Relaxed structures from a DFT study of the aqueous cleavage of the Si-O bond of Si(CH3)(OH)2-OSiH3 (a cluster model of a low-k organosilicate) by water (helped by H2SO4); 3 further explicit waters, its parts already together

They can include metastable forms and fragments. Learned potentials proposed many of the starting structures.

The reactants' complex (1 C, 18 H, 11 O, 1 S and 2 Si atoms, singlet), relaxed in B3LYP-D4 in a continuum of water:
33
pbc="F F F"
C 3.529 0.378 -0.447
Si 1.727 0.706 -0.579
O 1.1 1.411 0.782
O 0.961 -0.744 -0.824
O 1.396 1.733 -1.795
Si 0.411 2.62 -2.768
O -1.178 -3.875 0.701
O -2.31 0.172 1.028
S -2.793 -0.645 -0.254
O -3.968 0.033 -0.773
O -3.072 -1.974 0.287
O -1.675 -0.635 -1.203
O -1.394 2.491 0.438
O -0.013 -0.439 2.532
O 0.853 -2.452 1.15
H 4.079 1.312 -0.252
H 3.731 -0.32 0.381
H 3.917 -0.067 -1.377
H 0.834 0.813 1.519
H -0.023 -0.719 -0.975
H 1.074 2.763 -4.085
H 0.201 3.961 -2.173
H -0.894 1.939 -2.938
H -1.89 -3.216 0.503
H -1.089 -4.418 -0.098
H -0.917 -0.303 2.174
H -0.086 -0.396 3.499
H -2.014 1.127 0.785
H -0.441 2.287 0.592
H 0.536 -1.767 1.83
H -1.624 3.19 1.071
H 0.036 -3.076 0.951
H 0.995 -1.889 0.32

The products' complex (1 C, 18 H, 11 O, 1 S and 2 Si atoms, singlet), relaxed in B3LYP-D4 in a continuum of water:
33
pbc="F F F"
C -1.398 3.262 -0.344
Si -0.11 1.963 -0.192
O 1.281 2.503 0.559
O -0.642 0.76 0.807
O -2.208 -1.011 -0.444
Si -3.497 -0.521 -1.378
O 1.662 -0.945 -1.584
O 2.741 1.201 2.322
S 2.685 -0.346 1.973
O 3.196 -0.494 0.609
O 1.259 -0.724 2.054
O 3.503 -0.972 2.987
O 0.24 1.391 -1.684
O -0.219 -2.59 -0.936
O 0.476 -3.281 1.41
H -1.621 3.707 0.638
H -2.327 2.835 -0.754
H -1.063 4.064 -1.023
H 1.848 3.13 0.083
H 2.195 1.734 1.663
H -3.93 -1.719 -2.129
H -3.084 0.555 -2.312
H -4.596 -0.023 -0.516
H 2.257 -0.82 -0.801
H 0.037 -2.929 0.009
H 0.537 -1.969 -1.233
H -1.703 -0.334 0.086
H 2.232 -1.208 -2.323
H 0.786 0.57 -1.748
H -1.042 -2.007 -0.811
H 0.02 0.195 1.28
H 0.75 -2.404 1.77
H -0.265 -3.573 1.964

An intermediate (1 C, 18 H, 11 O, 1 S and 2 Si atoms, singlet), relaxed in B3LYP-D4 in a continuum of water:
33
pbc="F F F"
C 2.687 -0.367 1.801
Si 1.203 -0.117 0.71
O 1.202 -0.602 -0.88
O 0.06 1.023 1.216
O 0.219 -1.474 1.271
Si 0.434 -2.736 2.316
O -2.058 -1.505 0.006
O -2.998 0.919 -0.206
S -2.345 1.923 -1.062
O -1.344 2.726 -0.136
O -1.524 1.281 -2.102
O -3.251 2.928 -1.571
O 2.117 1.497 -0.126
O -1.404 -1.493 -2.443
O 1.068 2.217 -2.435
H 3.393 0.473 1.776
H 2.373 -0.517 2.846
H 3.228 -1.274 1.485
H 0.705 -1.414 -1.053
H -0.601 0.649 1.82
H -0.761 -3.605 2.202
H 0.559 -2.253 3.713
H 1.648 -3.514 1.965
H -1.188 -1.505 0.535
H -1.804 -1.645 -0.99
H -1.444 -0.511 -2.502
H -0.739 2.089 0.377
H -2.427 -0.562 0.021
H 2.202 2.271 0.453
H -2.081 -1.821 -3.056
H 1.715 1.821 -0.992
H 1.028 3.176 -2.572
H 0.13 1.924 -2.388

An intermediate (1 C, 18 H, 11 O, 1 S and 2 Si atoms, singlet), relaxed in B3LYP-D4 in a continuum of water:
33
pbc="F F F"
C 0.693 -1.104 -1.462
Si 0.871 -0.456 0.268
O 2.096 -0.962 1.258
O -0.313 0.507 0.97
O -0.091 -2.001 0.947
Si 0.492 -3.264 1.906
O 2.251 2.83 1.631
O -3.314 0.47 -0.654
S -2.672 1.636 -1.27
O -1.818 2.345 -0.125
O -1.715 1.246 -2.312
O -3.607 2.663 -1.686
O 1.785 1.064 -0.236
O -2.451 -2.03 0.054
O 0.83 2.269 -2.31
H 1.107 -0.431 -2.225
H 1.219 -2.07 -1.528
H -0.364 -1.293 -1.695
H 2.94 -0.491 1.21
H -0.938 0.051 1.554
H -0.636 -4.22 1.995
H 0.842 -2.759 3.247
H 1.651 -3.897 1.247
H -1.065 -2.06 0.577
H 3.035 2.61 2.16
H -2.525 -2.581 -0.742
H -1.186 1.681 0.295
H 1.52 2.854 2.269
H 1.968 1.747 0.489
H -2.709 -1.119 -0.232
H 1.432 1.568 -1.053
H 0.782 3.23 -2.186
H -0.108 1.964 -2.36
